Relaxed crystal structures

Zr3TaC4 (Cmmm), relaxed in r2SCAN:
{"group": "Cmmm", "cell": {"a": 9.274, "b": 6.575, "c": 3.28}, "sites": [["Ta", "2a", 0, 0, 0], ["Zr", "2b", 0.5, 0, 0], ["Zr", "4f", 0.25, 0.25, 0.5], ["C", "4g", 0.2443, 0, 0], ["C", "4j", 0, 0.2399, 0.5]]}

Zr2CTe2 (P-3m1), relaxed in r2SCAN:
{"group": "P-3m1", "cell": {"a": 3.54, "c": 10.508}, "sites": [["C", "1a", 0, 0, 0], ["Zr", "2d", "1/3", "2/3", 0.1185], ["Te", "2d", "1/3", "2/3", 0.6817]]}

Zr5TaC6 (C2/m), relaxed in r2SCAN:
{"group": "C2/m", "cell": {"a": 5.712, "b": 9.893, "c": 5.713, "beta": 109.48}, "sites": [["Zr", "2a", 0, 0, 0], ["Ta", "2d", 0, 0.5, 0.5], ["Zr", "4g", 0, 0.3331, 0], ["Zr", "4h", 0, 0.1663, 0.5], ["C", "4i", 0.2567, 0, 0.745], ["C", "8j", 0.2561, 0.1626, 0.2557]]}

Zr11WC12 (C2/m), relaxed in r2SCAN:
{"group": "C2/m", "cell": {"a": 5.726, "b": 9.914, "c": 11.449, "beta": 109.47}, "sites": [["W", "2a", 0, 0, 0], ["Zr", "4g", 0, 0.3333, 0], ["Zr", "4i", 0.499, 0, 0.2484], ["Zr", "8j", -0.0011, 0.1668, 0.2484], ["Zr", "2c", 0, 0, 0.5], ["Zr", "4h", 0, 0.3337, 0.5], ["C", "4i", 0.7578, 0, 0.1191], ["C", "8j", 0.2403, 0.1609, 0.1192], ["C", "4i", 0.2484, 0, 0.3726], ["C", "8j", 0.7488, 0.1667, 0.3732]]}

Zr5TaC6 (C2/c), relaxed in r2SCAN:
{"group": "C2/c", "cell": {"a": 5.712, "b": 9.894, "c": 10.939, "beta": 100.04}, "sites": [["Ta", "4e", 0, 0.0832, 0.25], ["Zr", "4e", 0, 0.4168, 0.25], ["Zr", "4e", 0, 0.7503, 0.25], ["Zr", "4d", 0.25, 0.25, 0.5], ["Zr", "8f", 0.2504, 0.0835, 0], ["C", "8f", 0.1217, 0.2458, 0.1278], ["C", "8f", 0.1342, 0.5834, 0.1278], ["C", "8f", 0.1219, 0.9208, 0.1276]]}

Zr5TaC6 (P-3m1), relaxed in r2SCAN:
{"group": "P-3m1", "cell": {"a": 3.297, "c": 16.191}, "sites": [["Ta", "1a", 0, 0, 0], ["C", "2d", "1/3", "2/3", 0.0762], ["Zr", "2d", "1/3", "2/3", 0.8366], ["C", "2c", 0, 0, 0.2461], ["Zr", "2d", "1/3", "2/3", 0.3316], ["C", "2d", "1/3", "2/3", 0.5846], ["Zr", "1b", 0, 0, 0.5]]}
